Relaxed structures from a DFT study of Ti at the (10-13)[1-210] symmetric tilt grain boundary in hcp Ru

They can include metastable forms and reference structures, such as a clean host or a free molecule. Learned potentials proposed many of the starting structures, and made any amorphous part.

A periodic cell (Ru131Ti), relaxed in r2SCAN with the first 18 atoms held:
132
Lattice="8.1123 0 0 4.0562 8.2173 0 0 0 26.9493" pbc="T T T"
Ru 2.028 3.546 0
Ru 4.732 3.546 0
Ru 7.436 3.546 0
Ru 4.732 7.315 0
Ru 7.436 7.315 0
Ru 10.14 7.315 0
Ru 2.028 1.068 1.256
Ru 4.732 1.068 1.256
Ru 7.436 1.068 1.256
Ru 3.38 5.482 1.331
Ru 6.084 5.482 1.331
Ru 8.788 5.482 1.331
Ru 3.38 5.482 25.618
Ru 6.084 5.482 25.618
Ru 8.788 5.482 25.618
Ru 2.028 1.068 25.694
Ru 4.732 1.068 25.694
Ru 7.436 1.068 25.694
Ru 3.378 3.078 2.322
Ru 6.082 3.079 2.321
Ru 8.787 3.079 2.321
Ru 4.733 7.537 2.617
Ru 7.436 7.537 2.617
Ru 10.14 7.537 2.617
Ru 4.732 5.097 3.573
Ru 7.435 5.097 3.573
Ru 10.139 5.097 3.573
Ru 2.029 1.341 3.838
Ru 4.732 1.341 3.838
Ru 7.437 1.341 3.839
Ru 6.083 7.101 4.817
Ru 8.787 7.101 4.817
Ru 11.491 7.103 4.815
Ru 3.381 3.337 4.996
Ru 6.085 3.336 4.997
Ru 8.789 3.336 4.997
Ru 0.676 0.894 6.03
Ru 3.379 0.888 6.036
Ru 6.083 0.894 6.03
Ru 4.731 5.328 6.22
Ru 7.437 5.326 6.228
Ru 10.143 5.328 6.221
Ru 2.027 2.89 7.243
Ru 4.733 2.89 7.242
Ru 7.436 2.89 7.246
Ru 6.086 7.327 7.441
Ru 8.789 7.327 7.442
Ru 11.494 7.326 7.435
Ru 3.38 4.885 8.468
Ru 6.085 4.881 8.462
Ru 8.787 4.881 8.462
Ru 0.676 1.115 8.653
Ru 3.382 1.111 8.654
Ru 6.087 1.114 8.653
Ru 4.73 6.883 9.627
Ru 7.436 6.873 9.642
Ru 10.142 6.883 9.627
Ru 2.029 3.125 9.891
Ru 4.733 3.125 9.891
Ru 7.438 3.114 9.91
Ru 2.021 0.691 10.848
Ru 4.742 0.69 10.847
Ru 7.437 0.669 10.864
Ru 6.08 5.14 11.129
Ru 8.796 5.139 11.129
Ru 3.383 5.128 11.156
Ru 3.379 2.73 12.137
Ru 6.09 2.717 12.13
Ru 8.781 2.717 12.13
Ru 4.75 7.134 12.224
Ru 10.128 7.135 12.224
Ru 7.438 7.172 12.209
Ru 2.033 0.896 13.475
Ru 4.73 0.895 13.475
Ru 7.436 0.912 13.475
Ru 4.694 4.658 13.476
Ru 10.173 4.659 13.476
Ti 7.434 4.774 13.475
Ru 4.747 7.136 14.727
Ru 10.126 7.136 14.726
Ru 7.436 7.173 14.74
Ru 3.38 2.728 14.814
Ru 6.091 2.716 14.82
Ru 8.781 2.715 14.821
Ru 3.381 5.128 15.795
Ru 6.079 5.139 15.821
Ru 8.794 5.138 15.82
Ru 2.02 0.69 16.103
Ru 4.741 0.689 16.104
Ru 7.437 0.669 16.086
Ru 7.437 3.114 17.04
Ru 2.029 3.125 17.059
Ru 4.732 3.125 17.059
Ru 4.73 6.881 17.323
Ru 7.436 6.872 17.308
Ru 10.142 6.882 17.322
Ru 0.674 1.115 18.297
Ru 3.38 1.111 18.297
Ru 6.086 1.115 18.297
Ru 3.379 4.884 18.482
Ru 6.084 4.88 18.488
Ru 8.787 4.881 18.489
Ru 6.085 7.327 19.508
Ru 8.788 7.327 19.508
Ru 11.493 7.327 19.514
Ru 2.027 2.889 19.707
Ru 4.733 2.889 19.708
Ru 7.436 2.889 19.704
Ru 4.73 5.329 20.73
Ru 7.436 5.327 20.722
Ru 10.142 5.329 20.73
Ru 0.676 0.893 20.921
Ru 3.379 0.887 20.915
Ru 6.083 0.893 20.921
Ru 3.38 3.338 21.953
Ru 6.085 3.336 21.952
Ru 8.789 3.336 21.952
Ru 6.084 7.101 22.133
Ru 8.787 7.101 22.133
Ru 11.492 7.102 22.135
Ru 2.029 1.342 23.112
Ru 4.731 1.342 23.112
Ru 7.436 1.342 23.111
Ru 4.732 5.097 23.377
Ru 7.436 5.097 23.377
Ru 10.139 5.097 23.377
Ru 4.732 7.537 24.333
Ru 7.436 7.537 24.332
Ru 10.14 7.537 24.332
Ru 3.378 3.079 24.628
Ru 6.082 3.08 24.629
Ru 8.787 3.08 24.628

A periodic cell (Ru131Ti), relaxed in r2SCAN with the first 18 atoms held:
132
Lattice="8.1123 0 0 4.0562 8.2173 0 0 0 26.9493" pbc="T T T"
Ru 2.028 3.546 0
Ru 4.732 3.546 0
Ru 7.436 3.546 0
Ru 4.732 7.315 0
Ru 7.436 7.315 0
Ru 10.14 7.315 0
Ru 2.028 1.068 1.256
Ru 4.732 1.068 1.256
Ru 7.436 1.068 1.256
Ru 3.38 5.482 1.331
Ru 6.084 5.482 1.331
Ru 8.788 5.482 1.331
Ru 3.38 5.482 25.618
Ru 6.084 5.482 25.618
Ru 8.788 5.482 25.618
Ru 2.028 1.068 25.694
Ru 4.732 1.068 25.694
Ru 7.436 1.068 25.694
Ru 3.378 3.081 2.322
Ru 6.081 3.079 2.323
Ru 8.787 3.079 2.323
Ru 4.732 7.539 2.617
Ru 7.436 7.538 2.619
Ru 10.14 7.539 2.617
Ru 4.73 5.099 3.572
Ru 7.435 5.098 3.574
Ru 10.141 5.099 3.572
Ru 2.028 1.343 3.84
Ru 4.733 1.343 3.84
Ru 7.436 1.342 3.841
Ru 6.082 7.103 4.817
Ru 8.787 7.103 4.817
Ru 11.491 7.102 4.819
Ru 3.381 3.331 5.01
Ru 6.085 3.338 4.997
Ru 8.789 3.338 4.997
Ru 0.675 0.89 6.037
Ru 3.379 0.893 6.04
Ru 6.083 0.891 6.037
Ru 4.732 5.333 6.225
Ru 7.437 5.332 6.226
Ru 10.141 5.333 6.225
Ru 2.029 2.896 7.242
Ru 4.732 2.896 7.242
Ru 7.436 2.897 7.241
Ru 6.082 7.33 7.437
Ru 8.793 7.33 7.437
Ru 11.494 7.323 7.45
Ru 3.38 4.88 8.479
Ru 6.086 4.888 8.471
Ru 8.786 4.888 8.472
Ru 0.682 1.117 8.644
Ru 6.081 1.117 8.644
Ru 3.382 1.119 8.677
Ru 4.74 6.884 9.641
Ru 10.133 6.884 9.641
Ru 7.436 6.893 9.661
Ru 2.028 3.129 9.886
Ru 4.734 3.13 9.886
Ru 7.437 3.13 9.899
Ru 7.437 0.697 10.843
Ru 2.026 0.692 10.85
Ru 4.736 0.691 10.851
Ru 6.065 5.121 11.138
Ru 8.81 5.121 11.138
Ru 3.382 5.135 11.158
Ru 3.379 2.717 12.144
Ru 6.088 2.732 12.145
Ru 8.784 2.732 12.146
Ru 4.705 7.152 12.209
Ru 10.174 7.15 12.21
Ti 7.442 7.065 12.289
Ru 2.015 0.925 13.486
Ru 4.746 0.925 13.486
Ru 7.437 0.894 13.465
Ru 7.434 4.648 13.508
Ru 4.736 4.681 13.472
Ru 10.131 4.681 13.472
Ru 4.752 7.139 14.719
Ru 10.121 7.14 14.719
Ru 3.38 2.737 14.809
Ru 6.078 2.722 14.816
Ru 8.795 2.722 14.816
Ru 7.437 7.125 14.759
Ru 3.381 5.135 15.797
Ru 6.085 5.123 15.799
Ru 8.79 5.122 15.798
Ru 2.026 0.68 16.093
Ru 4.735 0.681 16.093
Ru 7.436 0.668 16.091
Ru 7.437 3.111 17.048
Ru 2.031 3.118 17.059
Ru 4.729 3.117 17.059
Ru 4.731 6.877 17.315
Ru 7.436 6.881 17.323
Ru 10.14 6.877 17.315
Ru 0.677 1.114 18.295
Ru 3.38 1.117 18.296
Ru 6.083 1.115 18.294
Ru 3.38 4.88 18.476
Ru 6.084 4.876 18.478
Ru 8.787 4.876 18.478
Ru 6.084 7.32 19.506
Ru 8.79 7.32 19.507
Ru 11.493 7.323 19.506
Ru 2.027 2.887 19.704
Ru 4.733 2.888 19.705
Ru 7.436 2.888 19.707
Ru 4.731 5.327 20.724
Ru 7.436 5.325 20.723
Ru 10.14 5.327 20.723
Ru 0.675 0.889 20.918
Ru 3.379 0.888 20.919
Ru 6.083 0.889 20.918
Ru 3.381 3.335 21.95
Ru 6.084 3.336 21.951
Ru 8.789 3.336 21.951
Ru 6.083 7.1 22.13
Ru 8.788 7.1 22.13
Ru 11.492 7.1 22.131
Ru 2.028 1.339 23.11
Ru 4.732 1.339 23.11
Ru 7.436 1.34 23.11
Ru 4.732 5.095 23.375
Ru 7.436 5.096 23.376
Ru 10.14 5.095 23.375
Ru 4.732 7.537 24.331
Ru 7.436 7.537 24.331
Ru 10.14 7.537 24.332
Ru 3.378 3.08 24.628
Ru 6.083 3.08 24.628
Ru 8.786 3.08 24.628

A periodic cell (Ru131Ti), relaxed in r2SCAN with the first 18 atoms held:
132
Lattice="8.1123 0 0 4.0562 8.2173 0 0 0 26.9493" pbc="T T T"
Ru 2.028 3.546 0
Ru 4.732 3.546 0
Ru 7.436 3.546 0
Ru 4.732 7.315 0
Ru 7.436 7.315 0
Ru 10.14 7.315 0
Ru 2.028 1.068 1.256
Ru 4.732 1.068 1.256
Ru 7.436 1.068 1.256
Ru 3.38 5.482 1.331
Ru 6.084 5.482 1.331
Ru 8.788 5.482 1.331
Ru 3.38 5.482 25.618
Ru 6.084 5.482 25.618
Ru 8.788 5.482 25.618
Ru 2.028 1.068 25.694
Ru 4.732 1.068 25.694
Ru 7.436 1.068 25.694
Ru 3.377 3.08 2.321
Ru 6.083 3.08 2.32
Ru 8.786 3.08 2.321
Ru 4.732 7.538 2.617
Ru 7.437 7.537 2.617
Ru 10.14 7.538 2.617
Ru 4.731 5.098 3.571
Ru 7.436 5.097 3.572
Ru 10.138 5.097 3.572
Ru 2.029 1.339 3.839
Ru 4.732 1.341 3.835
Ru 7.436 1.339 3.839
Ru 6.084 7.102 4.817
Ru 8.787 7.096 4.824
Ru 11.49 7.103 4.816
Ru 3.382 3.337 4.993
Ru 6.084 3.337 4.993
Ru 8.789 3.334 5.003
Ru 0.675 0.891 6.033
Ru 3.379 0.892 6.028
Ru 6.083 0.892 6.028
Ru 4.733 5.329 6.219
Ru 7.437 5.327 6.227
Ru 10.141 5.327 6.227
Ru 2.027 2.89 7.232
Ru 4.732 2.891 7.242
Ru 7.438 2.89 7.232
Ru 6.087 7.322 7.443
Ru 8.79 7.324 7.438
Ru 11.493 7.322 7.443
Ru 3.383 4.89 8.463
Ru 6.081 4.89 8.463
Ru 8.788 4.874 8.487
Ru 3.382 1.117 8.649
Ru 6.086 1.117 8.649
Ru 0.678 1.12 8.661
Ru 4.732 6.873 9.637
Ru 7.429 6.88 9.626
Ru 10.147 6.88 9.626
Ru 2.032 3.124 9.881
Ru 4.733 3.127 9.89
Ru 7.434 3.124 9.881
Ru 2.025 0.668 10.851
Ru 4.733 0.689 10.851
Ru 7.442 0.668 10.851
Ru 8.79 5.146 11.121
Ru 3.373 5.124 11.159
Ru 6.096 5.125 11.159
Ru 3.393 2.733 12.144
Ru 6.07 2.734 12.145
Ti 8.787 2.746 12.166
Ru 4.734 7.146 12.221
Ru 7.448 7.144 12.213
Ru 10.133 7.145 12.213
Ru 2.039 0.864 13.494
Ru 4.734 0.889 13.473
Ru 7.429 0.864 13.493
Ru 4.73 4.675 13.482
Ru 7.418 4.688 13.494
Ru 10.153 4.688 13.494
Ru 4.732 7.16 14.748
Ru 7.427 7.158 14.735
Ru 10.15 7.158 14.735
Ru 3.372 2.728 14.799
Ru 6.093 2.728 14.799
Ru 8.789 2.735 14.829
Ru 3.381 5.129 15.814
Ru 6.087 5.129 15.815
Ru 8.789 5.135 15.787
Ru 2.027 0.686 16.108
Ru 4.732 0.675 16.098
Ru 7.438 0.687 16.108
Ru 4.732 3.116 17.047
Ru 2.033 3.127 17.059
Ru 7.432 3.127 17.059
Ru 4.732 6.878 17.324
Ru 7.439 6.875 17.317
Ru 10.137 6.874 17.317
Ru 0.676 1.118 18.305
Ru 3.382 1.116 18.301
Ru 6.083 1.116 18.301
Ru 3.38 4.879 18.479
Ru 6.083 4.879 18.48
Ru 8.787 4.883 18.482
Ru 6.085 7.325 19.512
Ru 8.789 7.323 19.507
Ru 11.492 7.325 19.512
Ru 2.028 2.889 19.71
Ru 4.732 2.889 19.707
Ru 7.436 2.889 19.71
Ru 4.732 5.328 20.726
Ru 7.435 5.328 20.726
Ru 10.141 5.329 20.727
Ru 0.675 0.891 20.923
Ru 3.38 0.892 20.922
Ru 6.083 0.892 20.922
Ru 3.381 3.337 21.952
Ru 6.085 3.337 21.952
Ru 8.789 3.337 21.953
Ru 6.084 7.101 22.134
Ru 8.788 7.101 22.134
Ru 11.492 7.101 22.134
Ru 2.028 1.341 23.113
Ru 4.732 1.34 23.111
Ru 7.436 1.341 23.113
Ru 4.732 5.097 23.377
Ru 7.436 5.097 23.377
Ru 10.14 5.097 23.377
Ru 4.732 7.537 24.333
Ru 7.436 7.537 24.333
Ru 10.14 7.537 24.333
Ru 3.378 3.08 24.629
Ru 6.083 3.08 24.628
Ru 8.787 3.079 24.628

A periodic cell (Ru131Ti), relaxed in r2SCAN with the first 18 atoms held:
132
Lattice="8.1123 0 0 4.0562 8.2173 0 0 0 26.9493" pbc="T T T"
Ru 2.028 3.546 0
Ru 4.732 3.546 0
Ru 7.436 3.546 0
Ru 4.732 7.315 0
Ru 7.436 7.315 0
Ru 10.14 7.315 0
Ru 2.028 1.068 1.256
Ru 4.732 1.068 1.256
Ru 7.436 1.068 1.256
Ru 3.38 5.482 1.331
Ru 6.084 5.482 1.331
Ru 8.788 5.482 1.331
Ru 3.38 5.482 25.618
Ru 6.084 5.482 25.618
Ru 8.788 5.482 25.618
Ru 2.028 1.068 25.694
Ru 4.732 1.068 25.694
Ru 7.436 1.068 25.694
Ru 3.379 3.082 2.319
Ru 6.081 3.081 2.319
Ru 8.786 3.08 2.321
Ru 4.732 7.538 2.618
Ru 7.436 7.538 2.617
Ru 10.14 7.538 2.617
Ru 4.731 5.098 3.574
Ru 7.434 5.097 3.571
Ru 10.141 5.097 3.571
Ru 2.028 1.343 3.837
Ru 4.733 1.336 3.845
Ru 7.437 1.343 3.837
Ru 6.084 7.102 4.821
Ru 8.787 7.105 4.822
Ru 11.491 7.102 4.821
Ru 3.382 3.339 4.997
Ru 6.084 3.339 4.997
Ru 8.789 3.341 4.996
Ru 0.675 0.9 6.028
Ru 3.381 0.895 6.03
Ru 6.083 0.895 6.03
Ru 4.733 5.33 6.229
Ru 7.43 5.333 6.217
Ru 10.148 5.334 6.218
Ru 2.027 2.897 7.243
Ru 4.732 2.89 7.249
Ru 7.437 2.896 7.243
Ru 6.083 7.327 7.432
Ru 11.496 7.327 7.432
Ru 8.79 7.326 7.455
Ru 3.375 4.886 8.481
Ru 6.09 4.886 8.481
Ru 8.788 4.897 8.453
Ru 3.381 1.126 8.648
Ru 6.088 1.125 8.648
Ru 0.678 1.12 8.653
Ru 4.733 6.882 9.629
Ru 7.433 6.893 9.62
Ru 10.144 6.892 9.622
Ru 2.039 3.121 9.899
Ru 4.734 3.125 9.904
Ru 7.428 3.12 9.899
Ru 2.026 0.686 10.855
Ru 4.734 0.674 10.856
Ru 7.44 0.685 10.856
Ru 3.396 5.132 11.153
Ru 6.075 5.132 11.153
Ti 8.792 5.104 11.175
Ru 3.371 2.74 12.147
Ru 6.091 2.74 12.147
Ru 8.788 2.713 12.158
Ru 4.735 7.149 12.216
Ru 7.441 7.164 12.224
Ru 10.142 7.165 12.225
Ru 2.043 0.886 13.485
Ru 4.733 0.895 13.474
Ru 7.423 0.886 13.485
Ru 4.729 4.671 13.481
Ru 7.423 4.673 13.521
Ru 10.148 4.671 13.521
Ru 4.732 7.142 14.73
Ru 7.435 7.137 14.731
Ru 10.141 7.137 14.732
Ru 3.386 2.724 14.82
Ru 6.078 2.723 14.82
Ru 8.788 2.731 14.794
Ru 3.383 5.13 15.811
Ru 6.084 5.13 15.81
Ru 8.79 5.125 15.813
Ru 2.029 0.671 16.1
Ru 4.732 0.673 16.1
Ru 7.436 0.671 16.1
Ru 2.029 3.113 17.056
Ru 4.732 3.112 17.059
Ru 7.436 3.113 17.056
Ru 4.732 6.865 17.316
Ru 7.437 6.873 17.324
Ru 10.14 6.873 17.324
Ru 0.676 1.111 18.299
Ru 3.379 1.11 18.3
Ru 6.085 1.11 18.299
Ru 3.379 4.875 18.483
Ru 6.084 4.875 18.483
Ru 8.788 4.873 18.478
Ru 6.084 7.32 19.511
Ru 8.789 7.321 19.516
Ru 11.493 7.32 19.512
Ru 2.027 2.885 19.709
Ru 4.732 2.883 19.709
Ru 7.437 2.885 19.708
Ru 4.732 5.323 20.726
Ru 7.436 5.325 20.727
Ru 10.14 5.325 20.727
Ru 0.675 0.887 20.921
Ru 3.379 0.888 20.922
Ru 6.084 0.888 20.921
Ru 3.38 3.333 21.952
Ru 6.085 3.334 21.952
Ru 8.789 3.334 21.952
Ru 6.084 7.098 22.134
Ru 8.788 7.097 22.133
Ru 11.492 7.098 22.134
Ru 2.028 1.338 23.112
Ru 4.732 1.339 23.113
Ru 7.436 1.338 23.112
Ru 4.732 5.094 23.377
Ru 7.436 5.095 23.378
Ru 10.14 5.094 23.378
Ru 4.732 7.536 24.332
Ru 7.436 7.536 24.333
Ru 10.14 7.536 24.333
Ru 3.378 3.079 24.628
Ru 6.082 3.079 24.629
Ru 8.787 3.079 24.628

A periodic cell (Ru131Ti), relaxed in r2SCAN with the first 18 atoms held:
132
Lattice="8.1123 0 0 4.0562 8.2173 0 0 0 26.9493" pbc="T T T"
Ru 2.028 3.546 0
Ru 4.732 3.546 0
Ru 7.436 3.546 0
Ru 4.732 7.315 0
Ru 7.436 7.315 0
Ru 10.14 7.315 0
Ru 2.028 1.068 1.256
Ru 4.732 1.068 1.256
Ru 7.436 1.068 1.256
Ru 3.38 5.482 1.331
Ru 6.084 5.482 1.331
Ru 8.788 5.482 1.331
Ru 3.38 5.482 25.618
Ru 6.084 5.482 25.618
Ru 8.788 5.482 25.618
Ru 2.028 1.068 25.694
Ru 4.732 1.068 25.694
Ru 7.436 1.068 25.694
Ru 3.379 3.079 2.319
Ru 6.082 3.079 2.321
Ru 8.786 3.079 2.319
Ru 4.733 7.537 2.617
Ru 7.436 7.537 2.617
Ru 10.14 7.534 2.622
Ru 4.731 5.096 3.576
Ru 7.436 5.096 3.576
Ru 10.14 5.098 3.579
Ru 2.028 1.343 3.837
Ru 4.734 1.341 3.838
Ru 7.435 1.342 3.838
Ru 6.083 7.107 4.816
Ru 8.789 7.1 4.818
Ru 11.49 7.1 4.818
Ru 3.389 3.339 4.994
Ru 6.085 3.336 5
Ru 8.781 3.339 4.993
Ru 0.677 0.895 6.027
Ru 3.378 0.895 6.027
Ru 6.084 0.89 6.035
Ru 4.735 5.325 6.216
Ru 7.435 5.325 6.216
Ru 10.141 5.323 6.249
Ru 2.029 2.892 7.225
Ru 4.728 2.89 7.254
Ru 7.441 2.89 7.253
Ru 6.085 7.329 7.442
Ru 8.788 7.333 7.438
Ru 11.496 7.333 7.438
Ru 3.384 4.892 8.463
Ru 6.084 4.884 8.474
Ru 8.785 4.893 8.463
Ru 0.667 1.106 8.652
Ru 3.393 1.107 8.651
Ru 6.086 1.117 8.661
Ru 4.733 6.877 9.639
Ru 7.435 6.877 9.638
Ru 10.14 6.87 9.635
Ti 2.029 3.131 9.897
Ru 4.747 3.117 9.901
Ru 7.424 3.117 9.9
Ru 2.03 0.672 10.875
Ru 4.728 0.686 10.859
Ru 7.443 0.686 10.858
Ru 6.086 5.139 11.159
Ru 3.38 5.159 11.173
Ru 8.792 5.158 11.173
Ru 3.377 2.734 12.164
Ru 6.083 2.739 12.154
Ru 8.79 2.734 12.165
Ru 4.725 7.141 12.232
Ru 7.448 7.141 12.232
Ru 10.143 7.153 12.219
Ru 2.029 0.926 13.46
Ru 4.741 0.897 13.491
Ru 7.431 0.897 13.492
Ru 4.732 4.672 13.49
Ru 7.431 4.672 13.489
Ru 10.138 4.668 13.477
Ru 4.727 7.143 14.735
Ru 7.442 7.142 14.735
Ru 10.14 7.155 14.738
Ru 3.383 2.73 14.824
Ru 6.084 2.732 14.815
Ru 8.786 2.731 14.824
Ru 3.384 5.135 15.801
Ru 6.085 5.136 15.807
Ru 8.787 5.135 15.801
Ru 2.028 0.671 16.095
Ru 4.731 0.679 16.101
Ru 7.438 0.679 16.101
Ru 2.029 3.113 17.049
Ru 4.733 3.12 17.061
Ru 7.436 3.12 17.061
Ru 4.732 6.875 17.32
Ru 7.436 6.875 17.32
Ru 10.14 6.874 17.319
Ru 0.677 1.115 18.299
Ru 3.379 1.115 18.299
Ru 6.084 1.114 18.299
Ru 3.378 4.88 18.481
Ru 6.084 4.88 18.482
Ru 8.789 4.88 18.481
Ru 6.085 7.325 19.511
Ru 8.789 7.325 19.511
Ru 11.493 7.325 19.511
Ru 2.028 2.889 19.707
Ru 4.732 2.888 19.707
Ru 7.437 2.888 19.708
Ru 4.732 5.327 20.726
Ru 7.436 5.327 20.726
Ru 10.14 5.326 20.724
Ru 0.675 0.89 20.922
Ru 3.379 0.89 20.922
Ru 6.084 0.89 20.921
Ru 3.381 3.336 21.952
Ru 6.085 3.336 21.951
Ru 8.789 3.336 21.952
Ru 6.084 7.1 22.133
Ru 8.788 7.101 22.134
Ru 11.492 7.101 22.134
Ru 2.028 1.34 23.112
Ru 4.732 1.34 23.111
Ru 7.436 1.34 23.112
Ru 4.731 5.096 23.377
Ru 7.436 5.096 23.377
Ru 10.14 5.096 23.377
Ru 4.732 7.537 24.333
Ru 7.436 7.537 24.332
Ru 10.14 7.537 24.333
Ru 3.378 3.079 24.628
Ru 6.083 3.079 24.628
Ru 8.787 3.079 24.628

A periodic cell (Ru131Ti), relaxed in r2SCAN with the first 18 atoms held:
132
Lattice="8.1123 0 0 4.0562 8.2173 0 0 0 26.9493" pbc="T T T"
Ru 2.028 3.546 0
Ru 4.732 3.546 0
Ru 7.436 3.546 0
Ru 4.732 7.315 0
Ru 7.436 7.315 0
Ru 10.14 7.315 0
Ru 2.028 1.068 1.256
Ru 4.732 1.068 1.256
Ru 7.436 1.068 1.256
Ru 3.38 5.482 1.331
Ru 6.084 5.482 1.331
Ru 8.788 5.482 1.331
Ru 3.38 5.482 25.618
Ru 6.084 5.482 25.618
Ru 8.788 5.482 25.618
Ru 2.028 1.068 25.694
Ru 4.732 1.068 25.694
Ru 7.436 1.068 25.694
Ru 3.378 3.079 2.322
Ru 6.082 3.079 2.322
Ru 8.786 3.079 2.322
Ru 4.732 7.537 2.618
Ru 7.436 7.537 2.618
Ru 10.14 7.537 2.617
Ru 4.731 5.098 3.573
Ru 7.436 5.097 3.574
Ru 10.14 5.098 3.574
Ru 2.029 1.34 3.839
Ru 4.733 1.341 3.84
Ru 7.437 1.341 3.84
Ru 6.083 7.101 4.818
Ru 8.789 7.102 4.816
Ru 11.49 7.102 4.816
Ru 3.382 3.337 4.999
Ru 6.085 3.337 4.997
Ru 8.788 3.337 4.999
Ru 0.674 0.892 6.03
Ru 3.38 0.892 6.03
Ru 6.083 0.891 6.034
Ru 4.733 5.327 6.225
Ru 7.437 5.327 6.225
Ru 10.141 5.324 6.234
Ru 2.028 2.891 7.247
Ru 4.733 2.888 7.246
Ru 7.436 2.887 7.246
Ru 6.085 7.329 7.438
Ru 8.79 7.326 7.44
Ru 11.494 7.325 7.44
Ru 3.38 4.882 8.47
Ru 6.084 4.886 8.471
Ru 8.789 4.882 8.47
Ru 0.672 1.122 8.649
Ru 3.388 1.122 8.649
Ru 6.086 1.112 8.664
Ru 4.733 6.885 9.628
Ru 7.436 6.885 9.628
Ru 10.141 6.873 9.638
Ru 2.029 3.119 9.906
Ru 4.734 3.118 9.883
Ru 7.436 3.119 9.883
Ru 2.029 0.678 10.864
Ru 4.724 0.681 10.864
Ru 7.446 0.681 10.864
Ru 3.383 5.144 11.144
Ru 6.086 5.149 11.146
Ru 8.79 5.144 11.144
Ru 3.382 2.746 12.134
Ru 6.083 2.748 12.137
Ru 8.785 2.746 12.134
Ru 4.721 7.132 12.231
Ru 7.451 7.132 12.231
Ru 10.143 7.149 12.22
Ti 2.03 0.93 13.474
Ru 4.784 0.899 13.475
Ru 7.387 0.901 13.475
Ru 4.728 4.675 13.476
Ru 7.435 4.675 13.476
Ru 10.138 4.657 13.475
Ru 4.72 7.133 14.72
Ru 7.45 7.133 14.72
Ru 10.141 7.15 14.73
Ru 3.383 2.744 14.816
Ru 6.084 2.746 14.814
Ru 8.785 2.745 14.816
Ru 3.382 5.143 15.806
Ru 6.086 5.148 15.804
Ru 8.789 5.143 15.805
Ru 2.029 0.678 16.086
Ru 4.724 0.681 16.087
Ru 7.446 0.681 16.087
Ru 2.028 3.12 17.043
Ru 4.733 3.118 17.067
Ru 7.436 3.119 17.066
Ru 4.733 6.884 17.322
Ru 7.435 6.884 17.322
Ru 10.141 6.872 17.312
Ru 0.67 1.122 18.3
Ru 3.387 1.122 18.3
Ru 6.085 1.113 18.286
Ru 3.38 4.881 18.48
Ru 6.084 4.885 18.48
Ru 8.788 4.882 18.48
Ru 6.085 7.329 19.511
Ru 8.789 7.326 19.509
Ru 11.493 7.326 19.509
Ru 2.028 2.891 19.703
Ru 4.733 2.887 19.704
Ru 7.436 2.887 19.703
Ru 4.732 5.328 20.724
Ru 7.436 5.328 20.724
Ru 10.141 5.324 20.716
Ru 0.675 0.891 20.921
Ru 3.38 0.892 20.921
Ru 6.084 0.89 20.917
Ru 3.381 3.338 21.95
Ru 6.085 3.338 21.952
Ru 8.788 3.337 21.95
Ru 6.084 7.101 22.132
Ru 8.79 7.101 22.134
Ru 11.491 7.101 22.134
Ru 2.028 1.341 23.111
Ru 4.732 1.342 23.11
Ru 7.437 1.342 23.11
Ru 4.731 5.097 23.376
Ru 7.436 5.098 23.376
Ru 10.14 5.098 23.376
Ru 4.732 7.538 24.332
Ru 7.436 7.538 24.332
Ru 10.14 7.538 24.332
Ru 3.378 3.08 24.628
Ru 6.083 3.079 24.627
Ru 8.787 3.08 24.628
